Relaxed point defects in Sc3RhO6 (R-3)

Each is one defect in a periodic cell, named by the atoms that it adds and removes. Nearby atoms may have rearranged, and its site needn't be the most stable one. Unless it was free, the lattice is the bulk crystal's, which may come from another functional.

Ir in place of one Sc atom (IrO48Rh8Sc23, charge +2, atomic moments summing to 1.9 μB), loosely relaxed in r2SCAN:
80
Lattice="0 0 -10.3168 -8.832 5.0992 -3.4389 8.832 5.0992 -3.4389" pbc="T T T"
O 0.579 8.789 -15.87
Rh 4.423 7.643 -15.469
Sc -1.345 8.477 -15.084
O 2.642 7.814 -14.445
O -5.149 4.168 -13.053
O 3.668 4.189 -13.062
O -1.03 8.729 -13.076
O 0.588 3.654 -12.466
O 0.958 6.31 -12.454
O -1.52 5.299 -12.445
O 7.322 5.452 -12.421
Sc -3.612 5.608 -12.439
Sc 5.166 5.596 -12.443
Sc 2.263 7.965 -12.417
Rh 0.022 10.18 -12.089
Rh 4.418 2.555 -12.036
Sc -1.37 3.366 -11.677
O -5.38 6.429 -11.657
Sc -0.797 7.129 -11.652
Sc -6.642 4.744 -11.621
Sc 2.153 4.764 -11.644
O 3.493 6.43 -11.611
O -2.888 7.435 -11.647
O 2.627 2.708 -11.001
O -3.354 3.999 -11.006
O 5.481 4.024 -11.038
O 0.732 8.578 -11.013
Rh 0 0.035 -10.289
O -0.983 3.555 -9.631
O -7.023 4.907 -9.607
O 1.76 4.913 -9.61
O -0.744 6.749 -9.622
Sc 2.249 2.89 -9.017
Sc 5.782 4.248 -9.002
Sc -3.06 4.3 -8.996
O -3.838 6.23 -9.027
O 4.996 6.214 -8.987
O 2.881 7.871 -9.041
Sc 0.793 8.171 -8.991
O 0.891 1.239 -8.886
Rh -0.033 5.114 -8.614
Ir -0.828 2.075 -8.182
O -4.961 3.977 -8.179
O 3.806 3.983 -8.202
Sc -5.765 5.944 -8.202
Sc 3.045 5.95 -8.207
Sc -2.261 7.344 -8.204
O -2.82 2.388 -8.104
O -0.943 9.005 -8.148
O 0.538 3.464 -7.578
O -1.801 5.3 -7.595
O 7.079 5.263 -7.605
O 1.016 6.544 -7.585
Rh 4.408 2.551 -6.905
Rh -4.379 2.549 -6.85
O -0.749 1.5 -6.247
O -5.465 6.195 -6.18
O 3.369 6.205 -6.185
O -2.634 7.505 -6.18
O 2.87 2.766 -5.603
O 5.364 3.775 -5.597
Sc -2.167 5.433 -5.556
Sc 6.672 5.42 -5.577
Sc 1.366 6.814 -5.553
Sc 0.808 3.057 -5.518
O -3.467 3.769 -5.541
Sc -2.264 2.217 -4.75
O -0.951 3.851 -4.769
Sc 3.62 4.593 -4.781
O 1.525 4.878 -4.778
O -0.584 6.533 -4.755
Sc -5.213 4.598 -4.75
O -7.31 4.889 -4.707
O 1.029 1.447 -4.165
O -3.673 6.025 -4.142
O 5.17 6.01 -4.134
Rh 0.002 5.09 -3.451
O -2.635 2.361 -2.75
Sc 1.369 1.703 -2.129
O -0.575 1.424 -1.317

Ir in place of one Sc atom (IrO48Rh8Sc23, charge -2), loosely relaxed in r2SCAN:
80
Lattice="0 0 -10.3168 -8.832 5.0992 -3.4389 8.832 5.0992 -3.4389" pbc="T T T"
O 0.608 8.753 -15.967
Sc -1.303 8.515 -15.057
O 2.601 7.858 -14.436
O -5.212 4.202 -13.056
O 3.724 4.203 -13.055
O -1.033 8.715 -13.022
O -1.559 5.317 -12.474
O 0.594 3.674 -12.44
Sc -3.657 5.594 -12.412
Sc 5.336 5.691 -12.402
O 0.952 6.308 -12.447
Sc 2.267 7.976 -12.41
O 7.499 5.36 -12.323
Rh -4.452 2.57 -12.03
Rh 4.466 2.584 -12.042
Sc 2.199 4.784 -11.653
Sc -1.373 3.399 -11.642
Sc -6.812 4.891 -11.582
O -5.388 6.438 -11.615
O 3.49 6.417 -11.634
Sc -0.803 7.104 -11.63
O -2.901 7.427 -11.62
O 2.71 2.796 -11.051
O -3.414 4.003 -11.024
O 5.521 4.046 -11.031
O 0.754 8.494 -10.99
Rh 4.393 7.65 -10.312
O -1.074 3.88 -9.773
O 1.779 4.947 -9.634
O -0.761 6.702 -9.612
O 1.122 1.271 -9.529
O -7.043 4.878 -9.524
Sc 2.239 2.89 -9.012
Sc -2.961 4.205 -8.977
Sc 5.787 4.257 -8.989
O -3.845 6.196 -8.995
O 4.962 6.198 -8.999
Sc 0.783 8.1 -8.986
O 2.877 7.839 -8.935
Rh -0.004 5.08 -8.589
Rh 8.811 5.089 -8.533
O -2.954 2.358 -8.196
O -5.005 3.986 -8.154
O 3.849 3.973 -8.196
Sc -5.773 5.92 -8.169
Sc 3.033 5.915 -8.181
Sc -2.27 7.292 -8.2
O -1.008 8.922 -8.243
Ir -0.056 1.678 -7.917
O 6.993 5.247 -7.553
O 0.86 3.51 -7.52
O -1.782 5.283 -7.539
O 1.048 6.529 -7.536
Rh -0.007 10.165 -6.999
Rh 4.399 2.54 -6.859
O -5.436 6.221 -6.151
O 3.373 6.167 -6.162
O -2.57 7.509 -6.169
O -0.862 1.602 -6.053
O -3.502 3.798 -5.558
Sc 6.632 5.424 -5.559
O 2.885 2.747 -5.517
Sc 0.761 2.993 -5.537
O 5.333 3.761 -5.539
Sc -2.163 5.444 -5.531
Sc 1.39 6.812 -5.537
O -7.347 4.859 -4.902
Sc -2.326 2.242 -4.762
Sc -5.244 4.59 -4.751
O -0.971 3.886 -4.748
Sc 3.609 4.579 -4.733
O 1.527 4.87 -4.741
O -0.561 6.541 -4.738
O 1.047 1.448 -4.088
O -3.674 6.029 -4.12
O 5.173 6.042 -4.119
Rh -0.002 5.095 -3.44
O -2.689 2.38 -2.751
Sc 1.379 1.74 -2.08
O -0.602 1.417 -1.402

Ir in place of one Sc atom (IrO48Rh8Sc23, charge -4, atomic moments summing to 1.9 μB), loosely relaxed in r2SCAN:
80
Lattice="0 0 -10.3168 -8.832 5.0992 -3.4389 8.832 5.0992 -3.4389" pbc="T T T"
O 0.582 8.752 -15.97
Sc -1.365 8.523 -15.076
O 2.59 7.838 -14.45
Rh -0.012 5.115 -13.753
O 3.658 4.162 -13.073
O -1.096 8.406 -13.085
O -5.216 4.212 -13.043
O 7.169 5.176 -12.759
O -1.579 5.289 -12.481
O 0.563 3.707 -12.401
Sc -3.655 5.624 -12.409
Sc 5.215 5.628 -12.391
O 0.963 6.306 -12.448
Sc 2.25 8.013 -12.428
Rh -4.459 2.574 -12.039
Rh 0.042 10.163 -11.916
Sc -1.37 3.394 -11.622
Sc -6.773 4.85 -11.638
Sc 2.172 4.778 -11.65
O 3.432 6.444 -11.636
O -5.387 6.455 -11.597
Sc -0.806 7.066 -11.633
O -2.9 7.425 -11.627
O 5.368 3.954 -11.077
O 2.648 2.766 -11.029
O -3.418 4.012 -11.019
O 0.782 8.45 -10.981
Rh 4.402 7.65 -10.326
O -1.052 3.874 -9.75
O 1.769 4.968 -9.654
O -6.976 4.961 -9.592
O -0.782 6.725 -9.589
O 1.088 1.207 -9.226
Sc 5.887 4.302 -9.107
Sc 2.173 2.872 -8.974
Sc -2.956 4.245 -8.988
O -3.825 6.229 -8.999
O 4.919 6.231 -8.957
O 2.882 7.827 -8.963
Sc 0.799 8.133 -8.981
Rh 0.016 5.116 -8.584
O -2.946 2.371 -8.255
O 3.886 3.965 -8.264
O -0.965 8.97 -8.252
O -4.995 3.99 -8.194
Sc 3.031 5.867 -8.187
Sc -5.776 5.979 -8.19
Sc -2.262 7.323 -8.198
O 1.046 6.574 -7.552
Ir -1.266 0.948 -7.524
O 0.989 3.688 -7.488
O 6.975 5.247 -7.532
O -1.767 5.288 -7.549
Rh 4.429 2.575 -6.891
O -5.414 6.089 -6.175
O 3.362 6.182 -6.178
O -2.647 7.441 -6.195
O -0.593 1.707 -5.847
O 2.928 2.81 -5.567
Sc 0.845 3.155 -5.552
O -3.469 3.767 -5.576
Sc 1.365 6.834 -5.551
O 5.36 3.784 -5.542
Sc -2.177 5.431 -5.547
Sc 6.64 5.441 -5.548
Rh -4.43 7.62 -5.179
Sc -2.272 2.197 -4.771
Sc -5.222 4.554 -4.76
O -7.285 4.874 -4.824
O -0.563 6.512 -4.807
O -0.973 3.922 -4.743
Sc 3.627 4.61 -4.745
O 1.563 4.94 -4.683
O -3.687 6.002 -4.119
O 5.113 6.053 -4.147
O 1.232 1.698 -4.042
O -2.684 2.387 -2.75
Sc 1.406 1.74 -2.088
O -0.58 1.439 -1.396
Rh -0.001 0.006 -0.088

Ir in place of one Sc atom (IrO48Rh8Sc23, charge -3, atomic moments summing to 1 μB), loosely relaxed in r2SCAN:
80
Lattice="0 0 -10.3168 -8.832 5.0992 -3.4389 8.832 5.0992 -3.4389" pbc="T T T"
O 0.583 8.73 -15.914
Sc -1.369 8.489 -15.095
O 2.559 7.763 -14.451
Rh -0.009 5.102 -13.727
O 3.653 4.142 -13.076
O -5.155 4.237 -13.065
O -1.036 8.738 -13.053
O 7.189 5.072 -12.683
Sc 5.266 5.549 -12.479
O 0.557 3.686 -12.394
O -1.511 5.33 -12.409
Sc -3.607 5.592 -12.375
O 0.965 6.322 -12.427
Sc 2.283 7.962 -12.445
Rh -4.434 2.567 -12.031
Rh -0.008 10.186 -12.008
Sc -6.676 4.754 -11.66
Sc 2.183 4.773 -11.66
O -5.349 6.415 -11.586
O 3.48 6.41 -11.642
Sc -0.785 7.153 -11.645
O -2.875 7.448 -11.617
Sc -1.385 3.42 -11.538
O 2.635 2.734 -11.045
O 5.451 3.992 -10.987
O 0.804 8.539 -11.021
O -3.24 4.208 -10.857
Rh 4.426 7.63 -10.327
O 1.796 4.937 -9.665
O -7.052 4.918 -9.615
O -0.763 6.793 -9.644
O -0.961 3.67 -9.529
O 1.137 1.11 -9.161
Sc 2.217 2.793 -9.027
Sc 5.787 4.269 -8.979
O 4.976 6.214 -8.976
O 2.899 7.881 -8.992
Sc 0.808 8.21 -9.003
Sc -2.965 4.277 -8.863
O -3.853 6.257 -8.929
Rh 0.055 5.195 -8.615
O 3.843 3.931 -8.262
O -0.966 9.016 -8.26
O -2.908 2.212 -8.221
O -4.971 3.976 -8.199
Sc -5.796 5.938 -8.212
Sc 3.026 5.907 -8.236
Sc -2.26 7.392 -8.205
Ir -0.94 2.578 -7.786
O 0.878 3.576 -7.603
O -1.724 5.474 -7.575
O 1.042 6.668 -7.607
O 7.023 5.256 -7.529
Rh 4.408 2.553 -6.872
Rh 0.003 10.185 -6.909
O 3.237 5.974 -6.264
O -5.451 6.205 -6.194
O -2.648 7.463 -6.169
O -0.859 1.604 -6.001
O 2.84 2.736 -5.592
Sc 0.694 3.039 -5.61
O -3.49 3.807 -5.59
O 5.335 3.804 -5.572
Sc -2.147 5.43 -5.572
Sc 1.376 6.768 -5.571
Sc 6.634 5.48 -5.515
Rh -4.41 7.644 -5.155
Sc -5.211 4.621 -4.753
Sc 3.572 4.567 -4.794
O -7.279 4.92 -4.795
O -0.575 6.516 -4.758
Sc -2.303 2.262 -4.726
O -0.985 3.905 -4.689
O 1.479 4.841 -4.735
O 5.095 5.994 -4.154
O 1.035 1.465 -4.119
O -3.642 6.023 -4.121
O -2.579 2.44 -2.699
Sc 1.347 1.735 -2.11
O -0.583 1.452 -1.304

Ir in place of one Sc atom (IrO48Rh8Sc23, charge -1, atomic moments summing to 1 μB), loosely relaxed in r2SCAN:
80
Lattice="0 0 -10.3168 -8.832 5.0992 -3.4389 8.832 5.0992 -3.4389" pbc="T T T"
O 0.567 8.82 -15.81
Sc -1.368 8.504 -15.072
O 2.657 7.838 -14.44
O -5.158 4.185 -13.056
O 3.663 4.188 -13.059
O -1.05 8.725 -13.058
O 0.597 3.663 -12.473
O 7.266 5.345 -12.457
O 0.966 6.319 -12.482
O -1.515 5.321 -12.448
Sc -3.612 5.627 -12.43
Sc 5.2 5.616 -12.434
Sc 2.287 7.981 -12.41
Rh -4.409 2.553 -12.036
Rh 4.41 2.559 -12.029
Rh 0.02 10.156 -12.028
Sc -1.378 3.342 -11.714
O -5.378 6.465 -11.676
Sc -6.652 4.79 -11.621
Sc 2.157 4.779 -11.639
O 3.483 6.435 -11.619
Sc -0.776 7.146 -11.643
O -2.89 7.446 -11.649
O 2.614 2.724 -11.004
O -3.38 4.047 -11.043
O 5.443 4.024 -11.006
O 0.814 8.515 -10.999
Rh 0 0.031 -10.297
O -1.107 3.286 -9.773
O -7.014 4.923 -9.605
O 1.806 4.969 -9.63
O -0.787 6.828 -9.635
Sc 2.192 2.939 -9.003
Sc -2.954 4.208 -9.009
Sc 5.76 4.262 -8.983
O -3.824 6.207 -9.046
O 4.979 6.221 -8.969
O 2.891 7.897 -9.011
Sc 0.789 8.176 -8.96
O 0.947 1.251 -8.927
Rh -0.053 5.131 -8.635
Ir -0.806 2.011 -8.182
O -4.934 3.978 -8.203
O 3.789 3.998 -8.181
Sc -5.741 5.927 -8.217
Sc 3.015 5.993 -8.18
Sc -2.263 7.31 -8.205
O -2.87 2.331 -8.125
O -0.961 8.995 -8.141
O 0.571 3.477 -7.58
O 7.049 5.234 -7.577
O -1.85 5.29 -7.575
O 1.142 6.755 -7.492
Rh -4.399 2.562 -6.853
Rh 4.408 2.552 -6.9
O -0.736 1.51 -6.168
O -5.442 6.192 -6.191
O -2.641 7.501 -6.167
O 3.402 6.17 -6.15
O 2.87 2.753 -5.595
Sc 0.777 3.028 -5.579
O 5.352 3.755 -5.561
Sc -2.164 5.428 -5.561
Sc 6.657 5.407 -5.559
O -3.461 3.77 -5.532
Sc 1.378 6.844 -5.525
Sc -2.247 2.195 -4.787
O -0.95 3.852 -4.765
Sc -5.214 4.597 -4.754
Sc 3.605 4.578 -4.773
O 1.518 4.868 -4.794
O -0.588 6.539 -4.764
O -7.287 4.909 -4.721
O 1.055 1.445 -4.152
O -3.668 6.029 -4.139
O 5.156 6.016 -4.133
Rh 0.003 5.094 -3.462
O -2.651 2.34 -2.776
Sc 1.374 1.708 -2.137
O -0.559 1.382 -1.406

Ir in place of one Sc atom (IrO108Rh18Sc53), relaxed in r2SCAN:
180
Lattice="4.416 -7.6488 10.3168 -8.832 0 10.3168 -4.416 -7.6488 -10.3168" pbc="T T T"
O -5.157 -6.138 -6.191
Rh -4.408 -7.691 -5.152
O -3.641 -9.336 -4.106
O -6.199 -7.499 -4.131
O -3.384 -6.199 -4.138
O -1.518 -9.99 -2.114
Sc -3.611 -9.703 -2.099
O -7.884 -8.986 -2.118
Sc -6.579 -7.328 -2.115
Sc -3.051 -5.939 -2.117
O -3.835 -3.984 -2.123
Sc -1.361 -11.931 -1.354
O -0.572 -13.881 -1.338
Sc -6.666 -10.53 -1.317
O -5.364 -8.872 -1.311
Sc -9.628 -8.161 -1.318
Sc -0.797 -8.153 -1.338
O -11.714 -7.861 -1.287
O -2.886 -7.861 -1.322
O -4.999 -6.216 -1.318
Sc -5.787 -4.264 -1.326
Sc -2.252 -2.877 -1.321
O -0.945 -1.207 -1.283
O -3.359 -11.302 -0.687
O -8.085 -6.734 -0.696
O -1.787 -4.922 -0.696
Rh 0.002 -15.275 0.025
Rh -4.415 -7.646 -0.003
O -0.975 -11.714 0.637
O -7.037 -10.372 0.705
O -9.572 -8.572 0.702
O -0.751 -8.542 0.674
O -5.458 -4.002 0.695
O -2.626 -2.701 0.7
O -1.543 -15.027 1.325
Sc -3.003 -11.037 1.331
O -3.827 -9.08 1.304
O -5.943 -7.432 1.316
Sc -8.034 -7.138 1.325
O -3.47 -6.418 1.309
Sc -2.166 -4.758 1.325
Rh -8.826 -10.201 1.722
Rh -0.016 -10.184 1.689
Rh -4.414 -2.542 1.721
Ir -0.784 -13.244 2.135
O -4.963 -11.314 2.126
Sc -5.768 -9.359 2.112
Sc -11.072 -7.984 2.134
Sc -2.254 -7.963 2.108
O -9.787 -6.307 2.102
O -0.953 -6.306 2.115
Sc -5.214 -5.603 2.113
O -7.304 -5.31 2.121
O -0.58 -3.657 2.125
Sc -1.356 -1.692 2.12
O -2.856 -12.924 2.174
O -8.08 -11.831 2.745
O 0.619 -11.795 2.748
O -10.611 -10.035 2.747
O -1.784 -9.994 2.73
O -7.787 -8.738 2.741
O 1.024 -8.738 2.728
O -3.673 -4.174 2.744
O -6.202 -2.38 2.741
O -3.372 -1.077 2.739
Rh -8.84 -5.099 3.429
Rh -0.001 -5.099 3.435
Rh -4.397 -12.737 3.464
O -5.451 -9.11 4.135
O -11.452 -7.84 4.144
O -2.634 -7.817 4.135
O -5.161 -6.016 4.134
O -1.038 -1.491 4.137
O -8.257 -6.531 4.744
O 0.577 -6.542 4.743
O -10.383 -4.891 4.727
O -3.836 -14.185 4.77
O -5.954 -12.539 4.765
Sc 0.777 -12.272 4.756
Sc -8.033 -12.244 4.766
O -3.459 -11.53 4.781
Sc -10.989 -9.884 4.778
Sc -2.161 -9.875 4.756
Sc -7.463 -8.488 4.76
Sc 1.358 -8.501 4.756
O -1.529 -4.892 4.755
Sc -3.618 -4.588 4.765
O -7.892 -3.883 4.751
O 0.954 -3.894 4.752
Sc -6.584 -2.224 4.763
Sc -3.043 -0.848 4.766
Rh -4.415 -7.647 5.159
Sc -2.247 -13.099 5.548
O 1.518 -10.435 5.544
Sc -6.672 -5.428 5.549
Sc 2.164 -5.442 5.545
Sc -9.639 -3.066 5.548
Sc -5.784 -14.464 5.554
O -9.778 -11.431 5.574
O -0.947 -11.446 5.553
Sc -5.214 -10.711 5.556
O -7.301 -10.411 5.558
O -9.406 -8.766 5.569
O -0.583 -8.777 5.559
Sc -10.201 -6.813 5.55
Sc -1.37 -6.815 5.553
O -5.369 -3.77 5.563
Sc -0.787 -3.073 5.568
O -2.884 -2.769 5.572
O -4.996 -1.124 5.56
O -3.669 -9.277 6.181
O -6.204 -7.476 6.179
O 2.626 -7.495 6.175
O -3.376 -6.187 6.185
O -8.093 -1.634 6.182
Rh -8.827 -10.201 6.878
Rh -0.001 -10.213 6.87
Rh -4.418 -2.552 6.88
O -5.456 -14.216 7.576
O -2.636 -12.928 7.57
O -5.16 -11.118 7.577
O -1.039 -6.564 7.577
O -9.873 -6.548 7.568
O -7.048 -5.265 7.571
O 1.778 -5.289 7.564
O -9.583 -3.455 7.574
O -0.75 -3.481 7.59
Sc -7.461 -13.595 8.198
O -8.236 -11.639 8.178
O -1.527 -9.989 8.191
Sc -3.616 -9.688 8.201
O -7.876 -8.979 8.189
O 0.951 -8.988 8.18
Sc -6.578 -7.317 8.2
Sc 2.253 -7.327 8.198
Sc -3.046 -5.938 8.207
O -3.836 -3.982 8.199
O -5.951 -2.332 8.193
Sc -8.037 -2.03 8.208
Rh -4.417 -12.753 8.599
Rh -8.834 -5.089 8.594
Rh 0.003 -5.108 8.604
Sc -6.666 -10.527 8.986
O -5.363 -8.866 9.003
Sc -0.793 -8.163 8.993
O -2.881 -7.865 9.004
O -4.995 -6.216 9.002
Sc -5.785 -4.257 8.991
O -6.203 -12.583 9.632
O -3.378 -11.29 9.62
O -8.084 -6.72 9.61
O 0.752 -6.738 9.624
O -1.78 -4.934 9.63
O -7.795 -3.631 9.623
Rh -4.412 -7.647 10.317
O -7.05 -10.368 11.01
O -0.739 -8.556 11.018
O -5.455 -4.008 11.012
Sc -6.605 -12.398 11.63
Sc -3.055 -11.039 11.642
O -3.833 -9.079 11.635
O -5.948 -7.429 11.627
Sc -8.041 -7.127 11.631
Sc 0.796 -7.12 11.649
O -3.458 -6.428 11.633
Sc -7.464 -3.382 11.645
O -7.883 -14.054 11.707
Sc -2.149 -4.766 11.652
O -8.249 -1.414 11.651
O -5.02 -11.315 12.441
Sc -5.784 -9.348 12.424
Sc -2.246 -7.974 12.432
Sc -5.209 -5.605 12.427
O -7.302 -5.307 12.436
O -0.932 -6.308 12.454
O -5.465 -9.115 14.445
O -5.161 -6.024 14.446
O -2.632 -7.822 14.45
Rh -4.42 -7.656 15.47
O -3.379 -6.203 16.497

Ir in place of one Sc atom (IrO108Rh18Sc53, charge +1, atomic moments summing to 0.9 μB), relaxed in r2SCAN:
180
Lattice="4.416 -7.6488 10.3168 -8.832 0 10.3168 -4.416 -7.6488 -10.3168" pbc="T T T"
O -5.16 -6.112 -6.198
Rh -4.413 -7.682 -5.167
O -3.661 -9.307 -4.114
O -6.196 -7.494 -4.132
O -3.39 -6.203 -4.132
O -1.525 -9.988 -2.118
Sc -3.619 -9.686 -2.105
O -7.886 -8.983 -2.115
Sc -6.581 -7.329 -2.108
Sc -3.052 -5.938 -2.104
O -3.834 -3.981 -2.118
Sc -1.374 -11.927 -1.367
O -0.578 -13.873 -1.319
Sc -6.668 -10.529 -1.315
O -5.367 -8.869 -1.305
Sc -9.63 -8.162 -1.312
Sc -0.797 -8.154 -1.333
O -11.728 -7.855 -1.272
O -2.885 -7.859 -1.309
O -5.002 -6.215 -1.314
Sc -5.787 -4.262 -1.317
Sc -2.25 -2.875 -1.316
O -0.94 -1.195 -1.268
O -3.364 -11.288 -0.69
O -8.089 -6.735 -0.692
O -1.789 -4.919 -0.69
Rh -0.004 -15.26 0.039
Rh -4.419 -7.641 0.003
O -1.008 -11.709 0.654
O -7.037 -10.374 0.71
O -9.578 -8.573 0.707
O -0.744 -8.561 0.69
O -5.457 -3.997 0.704
O -2.618 -2.688 0.707
Sc -3.052 -10.993 1.313
O -3.839 -9.068 1.315
O -5.949 -7.432 1.321
Sc -8.036 -7.137 1.327
O -3.471 -6.416 1.315
Sc -2.168 -4.756 1.33
O -1.497 -14.976 1.379
Rh -8.828 -10.201 1.725
Rh -0.025 -10.191 1.7
Rh -4.409 -2.539 1.725
Ir -0.818 -13.186 2.132
O -4.959 -11.318 2.135
Sc -5.784 -9.355 2.124
Sc -11.07 -8 2.145
Sc -2.255 -7.955 2.118
O -9.805 -6.313 2.1
O -0.953 -6.306 2.118
Sc -5.217 -5.602 2.12
O -7.311 -5.311 2.125
O -0.577 -3.654 2.132
Sc -1.342 -1.706 2.132
O -2.814 -12.894 2.19
O -8.078 -11.831 2.742
O -1.795 -10.007 2.726
O 1.017 -8.752 2.729
O -7.793 -8.735 2.746
O -3.673 -4.17 2.748
O -6.198 -2.378 2.742
O -3.355 -1.069 2.732
O 0.583 -11.834 2.751
O -10.613 -10.032 2.752
Rh -8.848 -5.103 3.43
Rh 0 -5.097 3.44
Rh -4.373 -12.749 3.465
O -5.455 -9.113 4.142
O -11.455 -7.839 4.148
O -2.632 -7.821 4.14
O -5.161 -6.018 4.139
O -1.036 -1.489 4.14
O -5.938 -12.541 4.731
O -8.26 -6.531 4.747
O 0.578 -6.542 4.744
O -10.387 -4.89 4.732
O -7.894 -3.885 4.745
O -3.833 -14.183 4.773
Sc 0.786 -12.275 4.804
Sc -8.033 -12.242 4.759
O -3.46 -11.538 4.786
Sc -10.992 -9.885 4.784
Sc -2.166 -9.873 4.762
Sc -7.465 -8.49 4.768
Sc 1.356 -8.499 4.759
O -1.53 -4.892 4.758
Sc -3.62 -4.589 4.77
O 0.953 -3.891 4.759
Sc -6.582 -2.226 4.764
Sc -3.042 -0.848 4.77
Rh -4.417 -7.649 5.163
O 1.519 -10.433 5.547
Sc 2.165 -5.44 5.541
Sc -9.634 -3.062 5.55
Sc -5.786 -14.466 5.556
Sc -2.251 -13.096 5.571
O -9.776 -11.43 5.573
O -0.95 -11.445 5.564
Sc -5.216 -10.71 5.562
O -7.3 -10.419 5.564
O -9.408 -8.769 5.574
O -0.585 -8.778 5.562
Sc -10.197 -6.815 5.557
Sc -1.369 -6.812 5.559
Sc -6.673 -5.428 5.553
O -5.371 -3.769 5.567
Sc -0.792 -3.078 5.572
O -2.884 -2.766 5.574
O -4.995 -1.121 5.56
O -7.79 -13.843 6.177
O -3.671 -9.283 6.184
O -6.204 -7.477 6.184
O 2.628 -7.492 6.175
O -3.375 -6.19 6.188
O -8.091 -1.633 6.183
Rh -8.827 -10.204 6.883
Rh 0 -10.21 6.875
Rh -4.419 -2.55 6.882
O -5.464 -14.217 7.58
O -2.643 -12.927 7.581
O -5.167 -11.121 7.584
O -1.033 -6.561 7.583
O -9.876 -6.549 7.574
O -7.05 -5.267 7.576
O 1.78 -5.285 7.565
O -0.744 -3.48 7.592
O -9.583 -3.449 7.579
Sc -7.465 -13.594 8.196
O -8.244 -11.641 8.189
O -1.526 -9.987 8.196
Sc -3.618 -9.69 8.208
O -7.879 -8.981 8.196
O 0.955 -8.984 8.182
Sc -6.578 -7.317 8.205
Sc 2.254 -7.325 8.193
Sc -3.048 -5.937 8.21
O -3.836 -3.981 8.2
O -5.954 -2.328 8.194
Sc -8.036 -2.031 8.211
Rh -4.422 -12.755 8.607
Rh -8.836 -5.089 8.599
Rh 0.005 -5.104 8.61
Sc -6.671 -10.526 8.991
O -5.366 -8.87 9.014
Sc -0.794 -8.161 8.991
O -2.881 -7.865 9.008
O -4.995 -6.217 9.007
Sc -5.784 -4.257 8.992
O -6.208 -12.591 9.642
O -3.381 -11.293 9.626
O -8.091 -6.722 9.617
O 0.763 -6.736 9.637
O -1.777 -4.931 9.632
O -7.795 -3.631 9.625
Rh -4.411 -7.648 10.321
O -7.06 -10.382 11.024
O -0.731 -8.55 11.022
O -5.454 -4.008 11.014
Sc -6.588 -12.403 11.627
Sc -3.053 -11.04 11.647
O -3.831 -9.081 11.64
O -5.949 -7.43 11.631
Sc -8.037 -7.124 11.636
Sc 0.782 -7.137 11.647
O -3.451 -6.428 11.636
Sc -7.459 -3.387 11.643
O -7.943 -14.048 11.747
Sc -2.149 -4.767 11.651
O -8.249 -1.41 11.651
O -5.028 -11.318 12.443
Sc -5.781 -9.345 12.427
Sc -2.247 -7.976 12.437
Sc -5.207 -5.607 12.427
O -7.3 -5.306 12.441
O -0.912 -6.31 12.451
O -5.466 -9.109 14.446
O -5.159 -6.022 14.446
O -2.632 -7.821 14.452
Rh -4.418 -7.653 15.471
